Relaxed structures from a DFT study of these cases:
- bis(acetylacetonato)dicarbonylruthenium adsorbed on bare C54-TiSi2(001)
- the reaction Ru(acac)2(CO)2 → Ru(acac)(CO)2* + acac* (with further changes of bonds; Ru(acac)2(CO)2 = bis(acetylacetonato)dicarbonylruthenium) on bare C54-TiSi2(001)
- the reaction Ru(acac)2(CO)2 → Ru(acac)2(CO)* + CO* (with further changes of bonds; Ru(acac)2(CO)2 = bis(acetylacetonato)dicarbonylruthenium) on bare C54-TiSi2(001)
- the reaction Ru(acac)2(CO)2 → C12H13O6Ru* + H* (by C-H scission; Ru(acac)2(CO)2 = bis(acetylacetonato)dicarbonylruthenium) on bare C54-TiSi2(001)

They can include metastable forms and reference structures, such as a clean host or a free molecule. Learned potentials proposed many of the starting structures, and made any amorphous part.

A slab (C12H14O6RuSi64Ti32), relaxed in r2SCAN+rVV10 with the first 48 atoms held:
129
Lattice="12.5473 0 0 -1.763 12.492 0 0 0 30" pbc="T T F"
Si 4.962 0.254 6
Ti 2.242 0.781 6
Si 12.07 1.307 6
Si 9.447 1.816 6
Ti 6.727 2.342 6
Si 4.008 2.869 6
Si 1.384 3.377 6
Ti 11.212 3.904 6
Si 8.493 4.43 6
Si 5.869 4.939 6
Ti 3.15 5.465 6
Si 0.43 5.992 6
Si 10.354 6.5 6
Ti 7.634 7.027 6
Si 4.915 7.553 6
Si 2.292 8.062 6
Ti -0.428 8.588 6
Si 9.4 9.115 6
Si 6.776 9.623 6
Ti 4.057 10.15 6
Si 1.338 10.676 6
Si -1.286 11.184 6
Ti 8.542 11.711 6
Si 5.822 12.238 6
Ti 0 0 8.127
Si 9.828 0.527 8.127
Si 7.204 1.035 8.127
Ti 4.485 1.562 8.127
Si 1.765 2.088 8.127
Si 11.689 2.596 8.127
Ti 8.97 3.123 8.127
Si 6.25 3.65 8.127
Si 3.627 4.158 8.127
Ti 0.907 4.684 8.127
Si 10.735 5.211 8.127
Si 8.112 5.719 8.127
Ti 5.392 6.246 8.127
Si 2.673 6.773 8.127
Si 0.049 7.281 8.127
Ti 9.877 7.808 8.127
Si 7.158 8.334 8.127
Si 4.534 8.842 8.127
Ti 1.814 9.369 8.127
Si -0.905 9.896 8.127
Si 9.019 10.404 8.127
Ti 6.299 10.93 8.127
Si 3.58 11.457 8.127
Si 0.956 11.965 8.127
Ti 6.297 0.007 10.242
Si 3.547 0.517 10.223
Si 8.082 2.036 10.237
Si 0.877 8.353 10.237
Ti 8.08 9.366 10.244
Si 0.929 1.039 10.295
Si 5.484 2.561 10.311
Ti 2.712 3.135 10.269
Si 9.91 4.159 10.262
Ti 7.191 4.696 10.31
Si 4.501 5.197 10.309
Si 1.802 5.732 10.256
Ti -0.87 6.24 10.268
Si 8.912 6.823 10.272
Si 6.281 7.322 10.267
Ti 3.575 7.828 10.324
Si 10.812 8.794 10.271
Si 5.334 9.951 10.283
Si 2.733 10.453 10.253
Ti 0.008 10.928 10.307
Si 9.863 11.422 10.273
Si 7.231 11.915 10.29
Ti 10.771 1.544 10.352
Si 0.002 3.669 10.406
Si 3.526 1.833 12.22
Si 7.704 3.16 12.314
Si 2.486 4.616 12.284
Ti 1.46 7.115 12.342
Si 0.459 9.466 12.316
Ti 8.564 0.728 12.39
Si 10.259 3.059 12.401
Ti 9.19 5.454 12.368
Si 6.604 6.188 12.391
Si 10.973 7.476 12.384
Ti 5.704 8.64 12.399
Si 3.03 9.323 12.381
Ti 10.278 10.022 12.384
Si 4.879 11.251 12.441
Ti 2.131 11.768 12.402
Si 9.389 12.479 12.427
Si 5.916 1.13 12.526
Ti 5.041 3.861 12.536
Si 11.734 5.124 12.545
Si 4.137 6.415 12.465
Si 8.384 8.142 12.457
Si 7.601 10.532 12.463
Si -0.718 12.158 12.466
Ti 0.567 2.226 12.552
C 2.309 1.097 13.392
O 1.461 4.082 13.649
O 0.549 12.144 13.717
C 0.339 4.935 14.157
H 1.859 6.538 14.319
O 0.292 2.044 14.679
O 4.344 3.432 14.69
C 0.904 6.209 14.784
H 0.165 7.013 14.781
Ru 2.329 2.509 14.881
H 6.781 4.532 14.906
C -0.497 4.214 15.145
H 6.842 2.815 15.275
C 12.021 2.889 15.355
C 6.487 3.779 15.649
H 11.393 4.854 15.723
C 5.001 3.75 15.777
H 1.215 6.023 15.813
H 10.546 1.443 15.852
C 2.857 1.171 15.986
C 11.15 2.207 16.352
O 2.119 3.927 16.501
H 6.973 4.012 16.594
O 3.179 0.327 16.706
H 10.49 2.91 16.86
C 4.433 4.08 16.992
H 11.768 1.691 17.092
C 3.058 4.267 17.263
H 5.121 4.34 17.786
C 2.684 4.947 18.552
H 3.078 5.966 18.574
H 1.602 4.972 18.66
H 3.125 4.417 19.399

A slab (C12H14O6RuSi64Ti32), relaxed in r2SCAN+rVV10 with the first 48 atoms held:
129
Lattice="12.5473 0 0 -1.763 12.492 0 0 0 30" pbc="T T F"
Si 4.962 0.254 6
Ti 2.242 0.781 6
Si 12.07 1.307 6
Si 9.447 1.816 6
Ti 6.727 2.342 6
Si 4.008 2.869 6
Si 1.384 3.377 6
Ti 11.212 3.904 6
Si 8.493 4.43 6
Si 5.869 4.939 6
Ti 3.15 5.465 6
Si 0.43 5.992 6
Si 10.354 6.5 6
Ti 7.634 7.027 6
Si 4.915 7.553 6
Si 2.292 8.062 6
Ti -0.428 8.588 6
Si 9.4 9.115 6
Si 6.776 9.623 6
Ti 4.057 10.15 6
Si 1.338 10.676 6
Si -1.286 11.184 6
Ti 8.542 11.711 6
Si 5.822 12.238 6
Ti 0 0 8.127
Si 9.828 0.527 8.127
Si 7.204 1.035 8.127
Ti 4.485 1.562 8.127
Si 1.765 2.088 8.127
Si 11.689 2.596 8.127
Ti 8.97 3.123 8.127
Si 6.25 3.65 8.127
Si 3.627 4.158 8.127
Ti 0.907 4.684 8.127
Si 10.735 5.211 8.127
Si 8.112 5.719 8.127
Ti 5.392 6.246 8.127
Si 2.673 6.773 8.127
Si 0.049 7.281 8.127
Ti 9.877 7.808 8.127
Si 7.158 8.334 8.127
Si 4.534 8.842 8.127
Ti 1.814 9.369 8.127
Si -0.905 9.896 8.127
Si 9.019 10.404 8.127
Ti 6.299 10.93 8.127
Si 3.58 11.457 8.127
Si 0.956 11.965 8.127
Ti 6.263 0.001 10.237
Si 0.917 1.057 10.247
Ti 10.759 1.553 10.242
Ti 2.701 3.131 10.245
Si 4.493 5.177 10.23
Si 6.307 7.282 10.243
Ti 8.073 9.362 10.249
Si 3.54 0.574 10.27
Si 8.061 2.04 10.252
Si 5.443 2.556 10.267
Si -0.048 3.666 10.282
Si 9.908 4.141 10.328
Ti 7.184 4.66 10.329
Si 1.852 5.691 10.324
Si 8.943 6.773 10.305
Ti 3.608 7.823 10.328
Si 10.807 8.83 10.276
Si 5.365 9.942 10.281
Si 2.73 10.44 10.256
Ti 0.036 10.941 10.325
Si 9.831 11.483 10.275
Si 7.246 11.937 10.283
Ti -0.858 6.268 10.361
Si 0.856 8.349 10.37
Si 4.083 6.283 12.297
Si -0.473 12.401 12.327
Si 11.271 0.297 12.399
Ti 8.564 0.722 12.415
Si 5.875 1.285 12.401
Si 3.228 1.891 12.392
Ti 0.464 2.359 12.4
Si 10.349 2.826 12.404
Si 7.723 3.135 12.374
Ti 5.045 3.886 12.364
Si 2.269 4.356 12.435
Si 6.638 6.173 12.366
Si 8.534 8.033 12.404
Ti 5.777 8.591 12.356
Si 3.232 9.391 12.407
Si 7.55 10.593 12.393
Si 4.984 11.275 12.438
Ti 2.282 11.81 12.376
Si -0.483 4.852 12.526
Ti 9.319 5.424 12.547
Si 0.789 9.613 12.471
Ti 10.268 10.131 12.468
Ti 1.427 6.964 12.563
Si 11.074 7.537 12.573
C -0.647 9.101 13.607
C 11.056 5.798 13.895
O -1.379 10.139 14.13
O 9.95 5.289 14.389
O 1.451 6.922 14.588
Ru -0.603 7.403 14.83
H 4.133 6.036 14.935
H 3.789 7.755 15.123
O 10.076 7.89 15.398
C 2.152 6.495 15.615
C 3.617 6.77 15.564
H 7.962 9.514 15.76
O 0.262 8.7 16.224
C 9.813 8.678 16.362
O -0.709 6.106 16.5
H 7.825 7.925 16.508
H 4.055 6.73 16.56
C 8.34 8.884 16.574
C 1.641 5.817 16.697
C 0.286 5.574 17.043
C -0.428 9.373 17.051
C 10.724 9.364 17.171
H 2.38 5.45 17.398
H 0.781 11.09 17.358
H 8.12 9.366 17.524
H -0.467 3.731 17.765
H 10.301 9.994 17.941
C 0.374 10.269 17.954
C -0.009 4.634 18.178
H 1.222 9.714 18.359
H 0.882 4.354 18.735
H 11.804 5.09 18.842
H -0.22 10.684 18.765

A slab (C12H14O6RuSi64Ti32), relaxed in r2SCAN+rVV10 with the first 48 atoms held:
129
Lattice="12.5473 0 0 -1.763 12.492 0 0 0 30" pbc="T T F"
Si 4.962 0.254 6
Ti 2.242 0.781 6
Si 12.07 1.307 6
Si 9.447 1.816 6
Ti 6.727 2.342 6
Si 4.008 2.869 6
Si 1.384 3.377 6
Ti 11.212 3.904 6
Si 8.493 4.43 6
Si 5.869 4.939 6
Ti 3.15 5.465 6
Si 0.43 5.992 6
Si 10.354 6.5 6
Ti 7.634 7.027 6
Si 4.915 7.553 6
Si 2.292 8.062 6
Ti -0.428 8.588 6
Si 9.4 9.115 6
Si 6.776 9.623 6
Ti 4.057 10.15 6
Si 1.338 10.676 6
Si -1.286 11.184 6
Ti 8.542 11.711 6
Si 5.822 12.238 6
Ti 0 0 8.127
Si 9.828 0.527 8.127
Si 7.204 1.035 8.127
Ti 4.485 1.562 8.127
Si 1.765 2.088 8.127
Si 11.689 2.596 8.127
Ti 8.97 3.123 8.127
Si 6.25 3.65 8.127
Si 3.627 4.158 8.127
Ti 0.907 4.684 8.127
Si 10.735 5.211 8.127
Si 8.112 5.719 8.127
Ti 5.392 6.246 8.127
Si 2.673 6.773 8.127
Si 0.049 7.281 8.127
Ti 9.877 7.808 8.127
Si 7.158 8.334 8.127
Si 4.534 8.842 8.127
Ti 1.814 9.369 8.127
Si -0.905 9.896 8.127
Si 9.019 10.404 8.127
Ti 6.299 10.93 8.127
Si 3.58 11.457 8.127
Si 0.956 11.965 8.127
Si 5.429 2.61 10.245
Si 4.477 5.189 10.248
Ti 8.074 9.37 10.235
Ti 0.034 10.924 10.25
Si 9.859 11.441 10.23
Ti 6.267 0.006 10.315
Si 3.532 0.57 10.27
Si 0.926 1.038 10.301
Ti 10.747 1.551 10.296
Si 8.032 2.094 10.329
Ti 2.687 3.126 10.267
Si -0.063 3.613 10.32
Si 9.937 4.171 10.32
Ti 7.194 4.69 10.262
Si 1.864 5.661 10.283
Ti -0.844 6.244 10.349
Si 8.943 6.784 10.32
Si 6.331 7.26 10.264
Ti 3.588 7.819 10.337
Si 0.883 8.356 10.264
Si 10.808 8.829 10.263
Si 5.37 9.894 10.259
Si 2.74 10.436 10.257
Si 7.224 11.958 10.297
Si 11.272 0.099 12.297
Si 5.779 1.46 12.348
Ti 1.493 7.064 12.312
Si -0.44 12.18 12.35
Si 3.166 1.868 12.406
Si 7.7 3.451 12.416
Ti 4.973 3.902 12.402
Si 6.741 6.062 12.38
Si 4.166 6.337 12.356
Si 8.549 8.16 12.4
Ti 5.822 8.56 12.379
Si 3.02 9.337 12.409
Si 0.46 9.559 12.419
Ti 10.315 10.14 12.373
Si 7.627 10.63 12.402
Si 5.021 11.021 12.384
Ti 2.253 11.784 12.377
Si 10.249 2.757 12.49
Si 2.329 4.379 12.524
Si -0.062 4.905 12.463
Si 11.15 7.64 12.476
Ti 8.567 0.781 12.551
Ti 0.452 2.266 12.597
Ti 9.449 5.472 12.551
O 11.325 5.181 13.745
C 9.754 1.749 14.201
C 11.017 6.524 14.198
O 8.834 0.97 14.556
O 0.309 1.853 14.587
C 9.628 6.39 14.727
H 0.509 6.993 14.804
H 9.096 7.324 14.869
H 0.216 12.244 14.93
Ru 11.051 2.876 15.053
C -0.52 7.081 15.189
C 9.073 5.306 15.428
H -0.72 8.141 15.356
C 1.13 1.59 15.607
O 9.507 4.119 15.642
H 7.257 6.46 15.734
C 1.468 0.16 15.811
O 0.076 4.256 15.845
H 7.073 4.692 15.872
H -1.222 12.079 15.912
H 2.654 5.421 16.128
C 7.727 5.539 16.077
H -0.565 6.539 16.133
C 1.623 2.577 16.407
C 1.17 3.931 16.35
C 10.815 1.946 16.614
H 2.085 0.019 16.695
C 2.036 5.009 16.935
H 2.385 2.316 17.129
H 7.872 5.593 17.16
H 1.428 5.816 17.338
O 10.618 1.254 17.515
H 2.709 4.622 17.699

A slab (C12H14O6RuSi64Ti32), relaxed in r2SCAN+rVV10 with the first 48 atoms held:
129
Lattice="12.5473 0 0 -1.763 12.492 0 0 0 30" pbc="T T F"
Si 4.962 0.254 6
Ti 2.242 0.781 6
Si 12.07 1.307 6
Si 9.447 1.816 6
Ti 6.727 2.342 6
Si 4.008 2.869 6
Si 1.384 3.377 6
Ti 11.212 3.904 6
Si 8.493 4.43 6
Si 5.869 4.939 6
Ti 3.15 5.465 6
Si 0.43 5.992 6
Si 10.354 6.5 6
Ti 7.634 7.027 6
Si 4.915 7.553 6
Si 2.292 8.062 6
Ti -0.428 8.588 6
Si 9.4 9.115 6
Si 6.776 9.623 6
Ti 4.057 10.15 6
Si 1.338 10.676 6
Si -1.286 11.184 6
Ti 8.542 11.711 6
Si 5.822 12.238 6
Ti 0 0 8.127
Si 9.828 0.527 8.127
Si 7.204 1.035 8.127
Ti 4.485 1.562 8.127
Si 1.765 2.088 8.127
Si 11.689 2.596 8.127
Ti 8.97 3.123 8.127
Si 6.25 3.65 8.127
Si 3.627 4.158 8.127
Ti 0.907 4.684 8.127
Si 10.735 5.211 8.127
Si 8.112 5.719 8.127
Ti 5.392 6.246 8.127
Si 2.673 6.773 8.127
Si 0.049 7.281 8.127
Ti 9.877 7.808 8.127
Si 7.158 8.334 8.127
Si 4.534 8.842 8.127
Ti 1.814 9.369 8.127
Si -0.905 9.896 8.127
Si 9.019 10.404 8.127
Ti 6.299 10.93 8.127
Si 3.58 11.457 8.127
Si 0.956 11.965 8.127
Si 5.419 2.597 10.243
Si -0.01 3.625 10.243
Ti 7.19 4.668 10.23
Ti 6.278 0.011 10.251
Si 3.551 0.518 10.3
Si 0.944 1.024 10.278
Ti 10.751 1.565 10.252
Si 8.033 2.106 10.274
Ti 2.705 3.115 10.266
Si 9.912 4.134 10.272
Si 4.461 5.214 10.278
Si 1.852 5.706 10.289
Ti 11.658 6.243 10.308
Si 8.959 6.764 10.252
Si 6.328 7.249 10.326
Si 0.867 8.372 10.278
Si 10.798 8.875 10.27
Ti 8.075 9.375 10.307
Si 5.361 9.895 10.276
Si 2.75 10.393 10.291
Ti 0.025 10.939 10.336
Si 9.839 11.485 10.308
Si 7.225 11.979 10.253
Ti 3.612 7.789 10.397
Si 5.761 1.384 12.313
Si -0.37 4.767 12.324
Si 11.131 7.704 12.334
Si 8.515 7.894 12.349
Si 7.55 10.817 12.35
Si 4.932 11.128 12.313
Si 11.264 0.312 12.398
Ti 8.504 0.799 12.386
Si 3.14 1.775 12.39
Ti 0.462 2.339 12.399
Si 10.253 2.871 12.388
Si 7.658 3.401 12.395
Ti 4.936 3.868 12.376
Si 2.26 4.46 12.391
Ti 9.447 5.456 12.377
Si 6.71 5.851 12.392
Ti 1.272 7.017 12.478
Ti 5.807 8.622 12.494
Si 3.066 9.156 12.518
Si 0.521 9.583 12.51
Ti 10.32 10.173 12.488
Ti 2.309 11.695 12.538
Si -0.456 12.311 12.519
Si 4.165 6.379 12.585
O 4.056 8.767 13.935
O 1.411 6.945 14.312
C 4.313 7.383 14.371
H 6.519 7.925 14.377
O 2.134 11.675 14.538
Ru -0.027 11.058 14.56
C 10.829 10.442 14.716
O 9.713 10.056 14.811
H 6.382 0.138 14.967
C 5.714 7.462 14.986
H 6.096 6.469 15.224
H 5.159 1.32 15.395
C 2.103 6.626 15.385
C 3.434 6.843 15.445
C 1.354 0.162 15.531
C 5.599 0.367 15.7
C 2.8 11.79 15.668
O 0.975 1.189 15.896
H 5.661 8.069 15.895
O 0.808 9.616 16.029
H 0.895 5.041 16.104
H 3.938 6.534 16.356
C 1.293 5.993 16.467
H 6.047 0.461 16.686
H 0.44 6.631 16.707
C 2.598 10.991 16.762
C 1.696 9.893 16.863
H 1.881 5.81 17.365
H 3.236 11.177 17.616
H 2.687 8.355 17.953
C 1.824 9.015 18.078
H 0.932 8.407 18.199
H 1.994 9.615 18.973

A slab (C12H14O6RuSi64Ti32), relaxed in r2SCAN+rVV10 with the first 48 atoms held:
129
Lattice="12.5473 0 0 -1.763 12.492 0 0 0 30" pbc="T T F"
Si 4.962 0.254 6
Ti 2.242 0.781 6
Si 12.07 1.307 6
Si 9.447 1.816 6
Ti 6.727 2.342 6
Si 4.008 2.869 6
Si 1.384 3.377 6
Ti 11.212 3.904 6
Si 8.493 4.43 6
Si 5.869 4.939 6
Ti 3.15 5.465 6
Si 0.43 5.992 6
Si 10.354 6.5 6
Ti 7.634 7.027 6
Si 4.915 7.553 6
Si 2.292 8.062 6
Ti -0.428 8.588 6
Si 9.4 9.115 6
Si 6.776 9.623 6
Ti 4.057 10.15 6
Si 1.338 10.676 6
Si -1.286 11.184 6
Ti 8.542 11.711 6
Si 5.822 12.238 6
Ti 0 0 8.127
Si 9.828 0.527 8.127
Si 7.204 1.035 8.127
Ti 4.485 1.562 8.127
Si 1.765 2.088 8.127
Si 11.689 2.596 8.127
Ti 8.97 3.123 8.127
Si 6.25 3.65 8.127
Si 3.627 4.158 8.127
Ti 0.907 4.684 8.127
Si 10.735 5.211 8.127
Si 8.112 5.719 8.127
Ti 5.392 6.246 8.127
Si 2.673 6.773 8.127
Si 0.049 7.281 8.127
Ti 9.877 7.808 8.127
Si 7.158 8.334 8.127
Si 4.534 8.842 8.127
Ti 1.814 9.369 8.127
Si -0.905 9.896 8.127
Si 9.019 10.404 8.127
Ti 6.299 10.93 8.127
Si 3.58 11.457 8.127
Si 0.956 11.965 8.127
Ti 10.774 1.558 10.245
Ti 3.59 7.814 10.237
Si 5.385 9.883 10.239
Si 3.533 0.531 10.258
Si 0.931 1.012 10.268
Si 8.04 2.066 10.297
Si 5.449 2.604 10.292
Si -0.026 3.641 10.268
Si 9.912 4.108 10.308
Ti 7.195 4.7 10.269
Si 4.455 5.246 10.294
Si 1.849 5.697 10.276
Ti -0.87 6.236 10.342
Si 8.969 6.76 10.276
Si 6.325 7.291 10.253
Si 0.867 8.35 10.266
Si 10.793 8.868 10.254
Ti 8.093 9.375 10.288
Si 2.747 10.374 10.264
Ti 0.027 10.913 10.256
Si 9.822 11.494 10.29
Si 7.217 11.989 10.287
Ti 6.233 0.013 10.353
Ti 2.701 3.112 10.409
Si 7.708 3.337 12.322
Si 6.66 6.122 12.341
Si 4.974 11 12.306
Ti 2.225 11.651 12.331
Si 11.191 0.318 12.441
Ti 0.431 2.293 12.39
Si 10.297 2.796 12.432
Si -0.247 4.793 12.409
Ti 9.478 5.45 12.423
Si 4.016 6.578 12.39
Ti 1.33 7.029 12.367
Si 11.149 7.734 12.371
Si 8.575 7.944 12.368
Ti 5.869 8.595 12.396
Si 3.087 9.074 12.418
Si 0.509 9.586 12.405
Ti 10.286 10.184 12.401
Si 7.591 10.765 12.374
Si -0.47 12.227 12.368
Ti 8.47 0.771 12.545
Si 5.479 1.361 12.502
Ti 5.042 3.98 12.497
Si 3.013 1.581 12.581
Si 2.308 4.551 12.557
C 6.352 1.383 14.228
O 7.487 0.757 14.268
O 4.418 3.801 14.297
C 2.975 3.851 14.335
C 2.425 2.43 14.382
H 1.313 2.504 14.442
H 8.692 6.175 14.52
H 9.579 4.625 14.886
H 1.281 0.087 15.219
O 7.306 3.755 15.192
C 8.942 5.42 15.292
H 2.937 5.734 15.367
C 2.822 1.547 15.484
C 2.516 4.73 15.482
H 1.425 4.81 15.474
Ru 5.696 2.574 15.621
C 7.654 4.82 15.805
C 1.791 0.611 16.033
O 3.96 1.499 15.998
H 9.492 5.96 16.062
H 2.848 4.335 16.445
H 1.026 1.187 16.564
H 0.484 12.389 16.714
C 6.675 1.629 16.821
C 6.967 5.464 16.828
O 5.061 4.052 17.07
H 7.421 6.362 17.226
C 5.727 5.075 17.385
O 7.297 1.039 17.593
H 4.159 6.332 18.078
C 5.113 5.947 18.447
H 5.749 6.784 18.727
H 4.894 5.34 19.326

A slab (C12H14O6RuSi64Ti32), relaxed in r2SCAN+rVV10 with the first 48 atoms held:
129
Lattice="12.5473 0 0 -1.763 12.492 0 0 0 30" pbc="T T F"
Si 4.962 0.254 6
Ti 2.242 0.781 6
Si 12.07 1.307 6
Si 9.447 1.816 6
Ti 6.727 2.342 6
Si 4.008 2.869 6
Si 1.384 3.377 6
Ti 11.212 3.904 6
Si 8.493 4.43 6
Si 5.869 4.939 6
Ti 3.15 5.465 6
Si 0.43 5.992 6
Si 10.354 6.5 6
Ti 7.634 7.027 6
Si 4.915 7.553 6
Si 2.292 8.062 6
Ti -0.428 8.588 6
Si 9.4 9.115 6
Si 6.776 9.623 6
Ti 4.057 10.15 6
Si 1.338 10.676 6
Si -1.286 11.184 6
Ti 8.542 11.711 6
Si 5.822 12.238 6
Ti 0 0 8.127
Si 9.828 0.527 8.127
Si 7.204 1.035 8.127
Ti 4.485 1.562 8.127
Si 1.765 2.088 8.127
Si 11.689 2.596 8.127
Ti 8.97 3.123 8.127
Si 6.25 3.65 8.127
Si 3.627 4.158 8.127
Ti 0.907 4.684 8.127
Si 10.735 5.211 8.127
Si 8.112 5.719 8.127
Ti 5.392 6.246 8.127
Si 2.673 6.773 8.127
Si 0.049 7.281 8.127
Ti 9.877 7.808 8.127
Si 7.158 8.334 8.127
Si 4.534 8.842 8.127
Ti 1.814 9.369 8.127
Si -0.905 9.896 8.127
Si 9.019 10.404 8.127
Ti 6.299 10.93 8.127
Si 3.58 11.457 8.127
Si 0.956 11.965 8.127
Si 3.599 0.487 10.248
Si -0.003 3.638 10.238
Si 1.82 5.756 10.238
Ti 3.585 7.816 10.226
Si 10.788 8.893 10.226
Ti 8.097 9.352 10.249
Si 5.394 9.849 10.237
Ti 0.04 10.925 10.242
Si 0.958 0.971 10.265
Si 8.039 2.094 10.291
Si 5.384 2.638 10.259
Ti 2.683 3.125 10.321
Si 9.897 4.153 10.304
Ti 7.187 4.694 10.339
Si 4.447 5.26 10.32
Ti -0.884 6.256 10.319
Si 8.936 6.779 10.323
Si 6.329 7.263 10.27
Si 0.866 8.373 10.27
Si 2.762 10.366 10.276
Si 9.841 11.489 10.284
Si 7.253 11.933 10.308
Ti 4.516 12.479 10.318
Ti 10.785 1.554 10.402
Si 5.773 1.512 12.331
Ti 0.649 2.357 12.317
Si -0.339 4.756 12.336
Si 11.085 7.751 12.285
Si 5.03 10.966 12.312
Si 3.233 1.592 12.359
Si 7.744 3.333 12.447
Si 2.187 4.663 12.357
Si 4.04 6.641 12.418
Ti 1.298 7.068 12.357
Si 8.525 8.092 12.436
Ti 5.859 8.554 12.4
Si 3.136 9.064 12.399
Si 0.478 9.675 12.415
Ti 10.296 10.176 12.386
Si 7.653 10.621 12.4
Ti 2.328 11.671 12.382
Si -0.454 12.155 12.41
Ti 8.418 0.696 12.496
Ti 4.829 3.936 12.503
Si 6.666 6.002 12.516
Si 11.394 0.275 12.618
Si 10.425 2.949 12.552
Ti 9.491 5.459 12.557
C 6.372 4.859 14.069
O 10.509 2.428 14.177
O 8.595 0.381 14.304
C 11.277 1.233 14.439
H 0.58 2.485 14.428
O 5.203 4.449 14.404
O 9.542 5.651 14.611
Ru 8.035 4.127 14.76
H -0.464 6.143 14.899
H 11.349 7.745 14.861
C 0.089 1.658 14.984
H 0.784 0.822 15.067
C 7.116 2.62 15.237
C 7.554 12.474 15.339
C 10.613 0.353 15.429
C 11.439 6.832 15.458
O 6.497 1.753 15.677
C 10.104 6.202 15.662
H 6.44 10.728 15.81
H -0.042 2.108 15.975
C 6.835 11.612 16.321
H 9.439 12.481 16.265
H -0.64 7.079 16.408
H 5.983 12.15 16.741
O 7.789 4.66 16.78
C 9.552 6.238 16.925
H 7.495 11.293 17.127
C 8.41 5.558 17.405
H 10.097 6.825 17.651
H 6.996 6.497 18.673
C 7.893 5.88 18.777
H 7.597 4.962 19.283
H 8.618 6.426 19.377

A slab (C12H14O6RuSi64Ti32), relaxed in r2SCAN+rVV10 with the first 48 atoms held:
129
Lattice="12.5473 0 0 -1.763 12.492 0 0 0 30" pbc="T T F"
Si 4.962 0.254 6
Ti 2.242 0.781 6
Si 12.07 1.307 6
Si 9.447 1.816 6
Ti 6.727 2.342 6
Si 4.008 2.869 6
Si 1.384 3.377 6
Ti 11.212 3.904 6
Si 8.493 4.43 6
Si 5.869 4.939 6
Ti 3.15 5.465 6
Si 0.43 5.992 6
Si 10.354 6.5 6
Ti 7.634 7.027 6
Si 4.915 7.553 6
Si 2.292 8.062 6
Ti -0.428 8.588 6
Si 9.4 9.115 6
Si 6.776 9.623 6
Ti 4.057 10.15 6
Si 1.338 10.676 6
Si -1.286 11.184 6
Ti 8.542 11.711 6
Si 5.822 12.238 6
Ti 0 0 8.127
Si 9.828 0.527 8.127
Si 7.204 1.035 8.127
Ti 4.485 1.562 8.127
Si 1.765 2.088 8.127
Si 11.689 2.596 8.127
Ti 8.97 3.123 8.127
Si 6.25 3.65 8.127
Si 3.627 4.158 8.127
Ti 0.907 4.684 8.127
Si 10.735 5.211 8.127
Si 8.112 5.719 8.127
Ti 5.392 6.246 8.127
Si 2.673 6.773 8.127
Si 0.049 7.281 8.127
Ti 9.877 7.808 8.127
Si 7.158 8.334 8.127
Si 4.534 8.842 8.127
Ti 1.815 9.369 8.127
Si -0.905 9.896 8.127
Si 9.019 10.404 8.127
Ti 6.299 10.931 8.127
Si 3.58 11.457 8.127
Si 0.956 11.965 8.127
Si 3.547 0.552 10.242
Si 5.401 2.613 10.25
Si 1.831 5.749 10.229
Ti -0.88 6.262 10.225
Si 6.327 7.278 10.239
Si 0.865 8.35 10.243
Si 5.375 9.864 10.243
Si 9.889 11.414 10.229
Si 0.903 1.092 10.318
Si 8.078 2.028 10.283
Ti 2.687 3.143 10.32
Si 9.912 4.202 10.273
Ti 7.2 4.674 10.306
Si 4.468 5.199 10.276
Si 8.948 6.783 10.331
Ti 3.601 7.802 10.31
Si 10.812 8.808 10.297
Ti 8.092 9.35 10.262
Si 2.746 10.39 10.254
Ti 0.016 10.954 10.319
Si 7.213 11.928 10.346
Ti 4.511 12.47 10.266
Ti 10.74 1.572 10.354
Si -0.05 3.675 10.361
Si 5.723 1.356 12.27
Si 6.755 6.144 12.312
Si 5.034 11.032 12.313
Ti 2.253 11.714 12.331
Si 9.24 12.427 12.295
Si 3.212 1.672 12.359
Si 7.559 3.271 12.369
Si 2.226 4.602 12.389
Si -0.392 5.111 12.395
Si 4.138 6.388 12.389
Ti 1.376 7.055 12.352
Si 11.187 7.502 12.422
Ti 5.812 8.549 12.387
Si 3.086 9.241 12.401
Si 0.539 9.524 12.362
Ti 10.342 10.121 12.402
Si -0.607 12.36 12.403
Si 10.365 3.01 12.457
Ti 5.073 3.919 12.509
Si 8.582 8.123 12.453
Si 7.585 10.484 12.522
Ti 8.376 0.765 12.563
Ti 9.454 5.418 12.614
Ti 0.637 2.484 12.687
H 1.876 3.655 13.606
O 11.349 2.463 13.858
C 6.622 3.641 14.066
O 5.477 3.85 14.534
O 7.945 0.922 14.558
O 9.536 4.943 14.561
Ru 8.328 3.051 14.752
C 12.055 3.095 14.838
H 0.743 1.364 14.88
H 4.979 10.913 14.999
C 0.686 2.426 15.114
H 3.975 12.32 15.335
C 10.568 5.118 15.398
C 11.683 4.333 15.462
C 7.81 0.163 15.636
H 10.268 7.201 15.669
C 4.853 11.764 15.677
H 1.407 2.83 15.809
O 9.972 2.056 15.96
H -0.132 4.654 16.195
C 10.393 6.304 16.286
C 7.635 3.451 16.452
C 8.703 0.202 16.672
C 9.818 1.087 16.732
H 4.683 11.385 16.683
H 9.476 6.191 16.873
H 11.237 6.444 16.958
O 7.129 3.73 17.447
H 11.766 1.38 17.546
H 6.794 12 17.49
C 10.834 0.892 17.823
H 9.24 12.328 18.033
H 10.461 1.359 18.74
